Relaxed surfaces of YAlSi (Cmcm)

Miller indices refer to the conventional cell with roughly a = 4.0 Å, b = 10.3 Å, c = 5.7 Å. A slab's termination, or an adsorbate's site, needn't be the most stable one. Unless it was free, the lattice is the bulk crystal's, which may come from another functional.

A (130) slab (10 Al, 10 Si and 10 Y atoms), relaxed in r2SCAN:
30
Lattice="5.7089 0 0 0 7.9003 0 0 0 26.7868" pbc="T T F"
Si 1.427 3.85 7.643
Y 1.427 0.934 7.995
Al 0.028 5.978 8.261
Al 2.827 5.978 8.261
Si 4.282 0.273 8.396
Y 4.282 3.253 8.431
Si 1.427 6.871 10.278
Y 1.427 3.995 10.616
Al 2.875 1.168 10.74
Al 5.688 1.168 10.74
Y 4.282 6.279 11.036
Si 4.282 3.367 11.313
Si 1.427 1.973 12.817
Y 1.427 6.983 13.221
Al 0 4.166 13.393
Al 2.854 4.166 13.393
Y 4.282 1.349 13.566
Si 4.282 6.359 13.97
Si 1.427 4.965 15.474
Y 1.427 2.053 15.751
Al 0.021 7.163 16.047
Al 2.834 7.163 16.047
Y 4.282 4.337 16.171
Si 4.282 1.46 16.509
Si 1.427 0.159 18.391
Y 1.427 5.079 18.356
Al 2.882 2.354 18.526
Al 5.681 2.354 18.526
Y 4.282 7.398 18.792
Si 4.282 4.482 19.144

A (011) slab (10 Al, 10 Si and 10 Y atoms), relaxed in r2SCAN:
30
Lattice="3.986 0 0 0 11.8009 0 0 0 26.8063" pbc="T T F"
Si 0 4.575 7.757
Y 1.993 11.509 8.2
Al 1.993 3.221 8.399
Al 0 9.091 8.445
Y 1.993 6.478 8.602
Si 0 1.649 8.96
Si 1.993 9.261 10.092
Y 0 4.206 10.712
Al 1.993 1.763 10.842
Al 0 7.663 10.889
Y 0 11.13 11.183
Si 1.993 6.097 11.636
Si 0 1.944 12.636
Y 1.993 8.741 13.108
Al 1.993 0.377 13.403
Al 0 6.277 13.403
Y 1.993 3.814 13.698
Si 0 10.611 14.17
Si 1.993 6.458 15.17
Y 0 1.424 15.623
Al 0 4.892 15.917
Al 1.993 10.792 15.964
Y 0 8.348 16.095
Si 1.993 3.294 16.714
Si 0 10.905 17.847
Y 1.993 6.076 18.205
Al 0 3.464 18.361
Al 1.993 9.334 18.407
Y 1.993 1.046 18.606
Si 0 7.98 19.049

A (112) slab (10 Al, 10 Si and 10 Y atoms), relaxed in r2SCAN:
30
Lattice="5.5353 0 0 -2.665 9.3757 0 0 0 25.2393" pbc="T T F"
Y 0.195 9.247 7.766
Si -0.135 4.316 7.854
Al 0.001 1.731 8.14
Si 2.973 8.442 8.149
Al 1.406 6.372 8.224
Y 2.653 3.465 8.562
Y -1.211 6.413 9.859
Si 3.869 1.396 10.132
Al -0.01 3.492 10.343
Al 1.448 8.142 10.363
Si 1.666 5.499 10.586
Y 1.162 0.531 10.808
Y 2.929 3.435 12.179
Si -0.231 7.838 12.4
Al 4.1 0.526 12.62
Al 0 5.214 12.62
Si 0.231 2.591 12.839
Y 2.607 6.993 13.06
Y 1.503 0.522 14.431
Si 3.869 4.929 14.653
Al 4.088 2.286 14.876
Al 0.01 6.936 14.897
Si 1.666 9.033 15.107
Y 1.211 4.015 15.38
Y 2.882 6.964 16.677
Al 4.13 4.057 17.015
Si 2.562 1.987 17.09
Al -0.001 8.697 17.099
Si 0.135 6.112 17.385
Y -0.195 1.181 17.473

A (111) slab (20 Al, 20 Si and 20 Y atoms), relaxed in r2SCAN:
60
Lattice="6.9627 0 0 -2.2819 10.8329 0 0 0 30.8795" pbc="T T F"
Al 4.677 10.792 7.888
Si 4.741 1.205 8.143
Si 3.307 6.52 8.145
Al 2.359 0.518 9.041
Y 3.539 3.761 9.005
Y 2.366 9.145 9.076
Al 1.198 5.937 9.323
Y -1.26 8.11 9.335
Y -0.009 2.649 9.468
Si 5.84 5.224 10.188
Si 4.696 10.592 10.391
Al 3.509 6.442 10.748
Al 4.691 0.988 10.769
Si 2.37 2.182 11.172
Si 1.18 7.627 11.244
Y 0.085 10.14 12.142
Y 1.246 4.702 12.185
Al 0.051 1.485 12.331
Al -1.102 6.882 12.288
Y 4.729 3.667 12.467
Y 3.556 9.062 12.522
Si 4.709 0.774 13.429
Si 3.558 6.182 13.404
Al 2.404 1.976 13.873
Al 1.239 7.395 13.881
Si 0.089 3.184 14.368
Si -1.057 8.597 14.365
Y 0.089 0.293 15.269
Y -1.066 5.71 15.253
Al 4.742 2.463 15.435
Al 3.596 7.884 15.445
Y 2.441 4.637 15.626
Y 1.286 10.053 15.611
Si 2.432 1.749 16.515
Si 1.286 7.162 16.511
Al 0.136 2.951 16.999
Al -1.029 8.37 17.007
Si 4.779 4.164 17.476
Si 3.629 9.572 17.451
Y 4.782 1.284 18.358
Y 3.609 6.68 18.413
Al 1.324 8.861 18.549
Al 2.477 3.465 18.591
Y 1.29 0.206 18.737
Y 0.13 5.644 18.695
Si 0.195 2.719 19.636
Si -0.995 8.164 19.708
Al 4.828 3.905 20.132
Al 3.647 9.358 20.11
Si 1.359 10.587 20.488
Si 2.498 5.122 20.692
Y 1.384 7.697 21.412
Y 2.635 2.236 21.544
Al 0.178 4.41 21.557
Y 5.972 1.201 21.803
Al -0.984 9.829 21.839
Y 4.799 6.586 21.874
Si 5.03 3.826 22.734
Si 3.597 9.141 22.736
Al 1.379 10.387 22.992

A (132) slab (12 Al, 12 Si and 12 Y atoms), relaxed in r2SCAN:
36
Lattice="7.9003 0 0 -1.8672 7.7294 0 0 0 26.5211" pbc="T T F"
Y 2.886 7.21 7.816
Si 5.738 7.007 7.887
Al 1.831 0.655 8.574
Al 4.9 4.593 8.573
Si 4.009 2.078 8.797
Y 6.857 1.871 9.297
Y -0.227 5.488 9.635
Si 2.695 5.224 9.723
Al 1.847 2.823 10.268
Al 4.858 6.688 10.384
Si 1.009 0.356 10.983
Y 3.913 0.166 11.186
Y 4.661 3.685 11.495
Si -0.316 3.479 11.712
Al 6.741 1.061 12.295
Al 1.845 4.911 12.281
Si 4.033 6.314 12.854
Y -0.963 6.108 13.105
Y 1.681 1.976 13.416
Si 4.585 1.77 13.667
Al 6.773 3.173 14.24
Al 1.877 7.023 14.226
Si 1.034 4.605 14.809
Y 3.957 4.398 15.026
Y 6.572 0.188 15.335
Si -0.291 7.727 15.538
Al 3.76 1.395 16.137
Al -1.129 5.261 16.253
Si 5.923 2.86 16.798
Y 0.945 2.596 16.886
Y 1.761 6.213 17.224
Si 4.609 6.005 17.724
Al 3.718 3.491 17.948
Al -1.113 7.429 17.947
Si 2.88 1.076 18.634
Y 5.732 0.874 18.705

A (023) slab (24 Al, 24 Si and 24 Y atoms), relaxed in r2SCAN:
72
Lattice="7.9719 0 0 1.993 16.5105 0 0 0 26.0135" pbc="T T F"
Al 1.993 15.378 7.823
Y 5.982 12.053 8.041
Y 1.99 12.061 8.055
Si 7.974 5.29 8.498
Si 3.986 5.022 8.65
Si 3.964 14.046 8.565
Si 7.992 14.048 8.565
Al 3.979 9.686 8.65
Al 7.978 9.704 8.655
Y 5.964 7.182 9.127
Y 2.008 7.186 9.16
Al 1.875 3.946 9.397
Al 6.099 3.942 9.389
Y 1.93 0.436 9.619
Y 6.041 0.436 9.618
Si 3.986 2.586 10.002
Si 5.981 10.151 10.243
Al 5.978 14.523 10.19
Si 1.99 10.154 10.256
Al 1.993 14.417 10.345
Si 7.97 2.444 10.354
Y 4 12.114 11.054
Y 7.957 12.117 11.055
Al 3.984 8.697 11.261
Al 7.974 8.688 11.254
Y 7.971 5.285 11.535
Y 3.986 5.256 11.56
Al 1.98 2.886 12.028
Al 5.991 2.887 12.033
Si 3.996 15.002 11.957
Si 7.962 15.003 11.955
Si 1.999 7.293 12.196
Si 5.973 7.288 12.178
Y 3.986 0.541 12.632
Y 7.971 0.5 12.711
Al 1.993 13.528 13.035
Al 5.979 13.571 12.978
Y 5.98 10.089 13.302
Y 1.993 10.048 13.381
Si 3.98 3.296 13.818
Si 7.978 3.301 13.836
Al 3.999 7.703 13.985
Al 7.96 7.701 13.98
Si 3.976 12.097 14.056
Si 7.982 12.096 14.058
Y 1.993 5.332 14.453
Y 5.98 5.304 14.478
Al 1.995 1.891 14.753
Al 5.977 1.9 14.759
Y 3.972 14.985 14.96
Y 7.987 14.982 14.958
Si 5.981 8.145 15.659
Al 5.979 12.682 15.669
Si 3.989 0.435 15.757
Si 7.97 0.438 15.771
Al 1.994 12.576 15.824
Si 1.993 8.002 16.012
Y 4.049 10.153 16.394
Y 7.91 10.153 16.396
Al 4.104 6.643 16.617
Al 7.852 6.646 16.624
Y 3.971 3.403 16.854
Y 7.987 3.407 16.887
Al 2 0.903 17.363
Al 5.973 0.885 17.359
Si 1.993 5.566 17.364
Si 4.007 13.054 17.449
Si 7.952 13.051 17.449
Si 5.977 5.299 17.515
Y 1.99 15.047 17.972
Y 5.982 15.038 17.959
Al 5.979 11.722 18.191

A (001) slab (12 Al, 12 Si and 12 Y atoms), relaxed in r2SCAN:
36
Lattice="3.986 0 0 0 10.3281 0 0 0 32.4266" pbc="T T F"
Al 0 10.301 7.821
Si 1.993 1.076 8.893
Y 1.993 8.23 9.024
Y 0 3.148 9.148
Si 0 6.058 9.117
Al 0 0.025 10.535
Al 1.993 5.216 10.469
Y 1.993 2.053 11.932
Y 0 7.191 11.941
Si 1.993 9.317 11.884
Si 0 4.159 11.963
Al 1.993 5.166 13.338
Al 0 -0.001 13.359
Si 1.993 1.02 14.764
Y 0 3.158 14.803
Si 0 6.184 14.795
Y 1.993 8.314 14.78
Al 1.993 5.17 16.219
Al 0 10.322 16.208
Y 1.993 2.007 17.624
Y 0 7.178 17.647
Si 1.993 9.308 17.632
Si 0 4.144 17.662
Al 1.993 5.165 19.067
Al 0 10.326 19.089
Si 1.993 1.005 20.464
Y 0 3.111 20.495
Si 0 6.175 20.542
Y 1.993 8.302 20.485
Al 1.993 5.14 21.892
Al 0 10.276 21.958
Y 1.993 2.016 23.279
Si 1.993 9.435 23.309
Y 0 7.263 23.403
Si 0 4.088 23.534
Al 1.993 5.191 24.606

A (043) slab (28 Al, 28 Si and 28 Y atoms), relaxed in r2SCAN:
84
Lattice="7.9719 0 0 1.993 19.245 0 0 0 26.0231" pbc="T T F"
Al 7.972 0.224 7.778
Y 1.888 2.556 7.855
Y 6.085 2.557 7.855
Si 7.972 7.345 7.997
Si 3.986 7.384 7.991
Al 2.012 5.942 8.45
Al 5.961 5.942 8.449
Si 3.987 4.282 8.75
Si 7.972 4.356 8.907
Y 1.987 9.133 9.062
Y 5.985 9.133 9.061
Al 3.986 11.696 9.227
Al 7.971 11.694 9.229
Si 1.984 0.016 9.298
Si 5.988 0.016 9.298
Y 1.994 14.137 9.275
Y 5.978 14.134 9.274
Al 1.993 17.638 9.894
Al 5.98 17.662 9.875
Si 3.988 15.904 10.308
Si 7.97 15.904 10.308
Y 3.986 1.698 10.638
Y 7.972 1.718 10.732
Al 1.997 4.185 10.697
Al 5.976 4.185 10.698
Y 3.986 6.631 10.876
Y 7.972 6.639 10.886
Si 1.992 11.691 10.88
Si 5.98 11.693 10.88
Al 3.985 9.999 11.489
Al 7.973 10.003 11.502
Si 1.995 8.377 12.066
Si 5.977 8.378 12.065
Al 1.993 15.85 12.143
Al 5.979 15.866 12.119
Y 3.985 13.384 12.188
Y 7.973 13.382 12.189
Y 4.001 18.324 12.236
Y 7.958 18.324 12.237
Si 3.986 4.135 12.465
Si 7.972 4.134 12.495
Al 1.993 2.464 13.012
Al 5.979 2.464 13.012
Si 3.986 0.793 13.529
Si 7.972 0.792 13.558
Y 1.978 5.848 13.787
Y 5.993 5.848 13.786
Y 1.994 10.788 13.835
Y 5.978 10.79 13.834
Al 3.986 8.323 13.88
Al 7.972 8.306 13.904
Si 3.984 15.795 13.957
Si 7.974 15.794 13.958
Al 1.994 14.173 14.534
Al 5.978 14.17 14.521
Si 3.987 12.481 15.143
Si 7.971 12.479 15.143
Y 1.993 17.542 15.147
Y 5.978 17.533 15.137
Al 1.989 0.742 15.326
Al 5.982 0.742 15.325
Y 3.986 3.209 15.291
Y 7.972 3.229 15.385
Si 1.991 8.268 15.715
Si 5.981 8.268 15.715
Al 3.986 6.534 16.129
Al 7.971 6.51 16.148
Si 2.002 4.911 16.725
Si 5.97 4.911 16.725
Y 3.985 10.035 16.748
Y 7.973 10.038 16.749
Al 1.993 12.476 16.796
Al 5.979 12.478 16.794
Y 3.992 15.039 16.961
Y 7.966 15.039 16.962
Si 3.985 0.572 17.116
Si 7.971 0.645 17.273
Al 3.967 18.23 17.573
Al 7.99 18.23 17.574
Si 1.993 16.789 18.033
Si 5.979 16.827 18.026
Y 2.098 2.371 18.168
Y 5.873 2.371 18.168
Al 3.986 4.703 18.245

A (111) slab (10 Al, 10 Si and 10 Y atoms), relaxed in r2SCAN with the first 13 atoms held:
30
Lattice="5.5353 0 0 1.4352 6.8132 0 0 0 30.4076" pbc="T T F"
Y 1.16 2.177 12.152
Al 4.1 0.362 12.324
Y 2.941 5.36 12.496
Si 5.767 4.765 13.41
Al 4.1 2.754 13.882
Si 2.433 0.743 14.354
Y 5.26 0.148 15.268
Al 4.1 5.146 15.44
Y 1.505 3.33 15.612
Si 4.332 2.735 16.526
Al 2.665 0.724 16.998
Si 2.433 5.527 17.47
Y 5.26 4.931 18.384
Al 0.027 0.008 7.872
Si 5.382 4.868 8.153
Al 5.523 2.417 9.048
Y 2.641 4.229 9.035
Y 2.858 0.53 9.39
Si 1.646 6.77 10.365
Al 5.524 4.795 10.764
Si 3.892 2.739 11.174
Al 2.646 3.131 18.574
Y 5.573 1.305 18.702
Si 2.911 0.729 19.636
Al 2.682 5.529 20.112
Si 0.989 3.495 20.677
Y 3.771 3.027 21.488
Al 1.24 1.062 21.556
Y 5.638 6.086 21.814
Si 2.863 5.668 22.726

A (021) slab (16 Al, 16 Si and 16 Y atoms), relaxed in r2SCAN:
48
Lattice="7.9518 0 0 -1.998 7.7175 0 0 0 30.6188" pbc="T T F"
Al 0.114 0.03 7.818
Y 1.841 2.432 8.339
Y 0.801 6.488 8.341
Si 7.121 1.83 9.291
Si 6.124 5.72 9.293
Al 5 3.367 9.571
Si 2.766 4.831 9.581
Al 3.976 7.193 9.588
Si 3.816 0.991 9.693
Y -0.006 4.118 10.922
Y 1.007 0.262 11.007
Al 2.873 2.811 11.419
Al 1.863 6.653 11.434
Y 5.682 1.482 12.012
Y 4.68 5.32 12.005
Si 3.003 0.776 13.168
Si 1.988 4.633 13.152
Al 0.803 2.274 13.406
Al -0.194 6.121 13.407
Si 6.555 3.76 13.608
Si 5.551 7.612 13.607
Y 3.861 3.063 14.775
Y 2.864 6.912 14.778
Al 6.709 1.735 15.31
Al 5.706 5.597 15.308
Y 1.599 0.419 15.841
Y 0.603 4.269 15.844
Si 5.861 3.572 17.01
Si 4.866 7.437 17.012
Al 4.658 1.211 17.212
Al 3.66 5.058 17.212
Si 2.476 2.699 17.467
Si 1.461 6.555 17.451
Y -0.216 2.011 18.613
Y -1.219 5.849 18.607
Al 2.601 0.679 19.185
Al 1.591 4.52 19.199
Y 3.457 7.07 19.612
Y 4.47 3.213 19.696
Si 0.648 6.341 20.926
Al 0.488 0.139 21.031
Si 1.697 2.501 21.038
Al -0.536 3.965 21.047
Si 6.291 1.612 21.326
Si 5.294 5.502 21.328
Y 3.663 0.844 22.277
Y 2.623 4.9 22.279
Al 4.35 7.302 22.801

A (100) slab (12 Al, 12 Si and 12 Y atoms), relaxed in r2SCAN:
36
Lattice="5.7089 0 0 0 10.3281 0 0 0 25.2649" pbc="T T F"
Y 4.282 3.23 7.585
Y 1.427 7.098 7.585
Al 0 0 7.678
Al 2.854 0 7.678
Si 1.427 4.178 7.661
Si 4.282 6.15 7.661
Si 4.282 1.058 9.563
Y 1.427 2.085 9.628
Al 0 5.164 9.603
Al 2.854 5.164 9.603
Y 4.282 8.243 9.628
Si 1.427 9.27 9.563
Al 0 0 11.603
Al 2.854 0 11.603
Si 1.427 4.172 11.646
Si 4.282 6.157 11.646
Y 4.282 3.138 11.659
Y 1.427 7.19 11.659
Si 4.282 0.992 13.619
Y 1.427 2.026 13.606
Y 4.282 8.302 13.606
Si 1.427 9.336 13.619
Al 0 5.164 13.662
Al 2.854 5.164 13.662
Y 4.282 3.079 15.637
Y 1.427 7.249 15.637
Al 0 0 15.662
Al 2.854 0 15.662
Si 1.427 4.106 15.702
Si 4.282 6.222 15.702
Si 4.282 0.986 17.603
Al 0 5.164 17.587
Al 2.854 5.164 17.587
Si 1.427 9.342 17.603
Y 1.427 1.934 17.68
Y 4.282 8.394 17.68

A (023) slab (12 Al, 12 Si and 12 Y atoms), relaxed in r2SCAN with the first 15 atoms held:
36
Lattice="3.986 0 0 1.993 16.5105 0 0 0 26.2025" pbc="T T F"
Si 3.986 14.998 11.221
Al 1.993 2.872 11.316
Si 1.993 7.256 11.41
Y 3.986 0.49 11.959
Al 1.993 13.55 12.208
Y 1.993 10.099 12.458
Si 3.986 3.333 13.007
Al 3.986 7.717 13.101
Si 3.986 12.101 13.196
Y 1.993 5.336 13.745
Al 1.993 1.885 13.994
Y 3.986 14.944 14.243
Si 1.993 8.179 14.792
Al 1.993 12.563 14.887
Si 3.986 0.436 14.981
Si 3.986 5.027 7.794
Al 3.986 9.452 7.855
Y 1.993 7.087 8.342
Al 1.993 3.868 8.653
Y 1.993 0.43 9
Si 1.993 10.139 9.256
Si 3.986 2.47 9.4
Al 1.993 14.591 9.617
Y 3.986 12.112 10.132
Al 3.986 8.657 10.448
Y 3.986 5.252 10.76
Y 3.986 10.16 15.447
Al 3.986 6.687 15.81
Y 3.986 3.359 16.097
Al 1.993 0.862 16.594
Si 3.986 12.988 16.697
Si 1.993 5.43 16.801
Y 1.993 14.988 17.197
Al 1.993 11.451 17.582
Y 1.993 8.239 17.805
Si 3.986 10.158 18.43
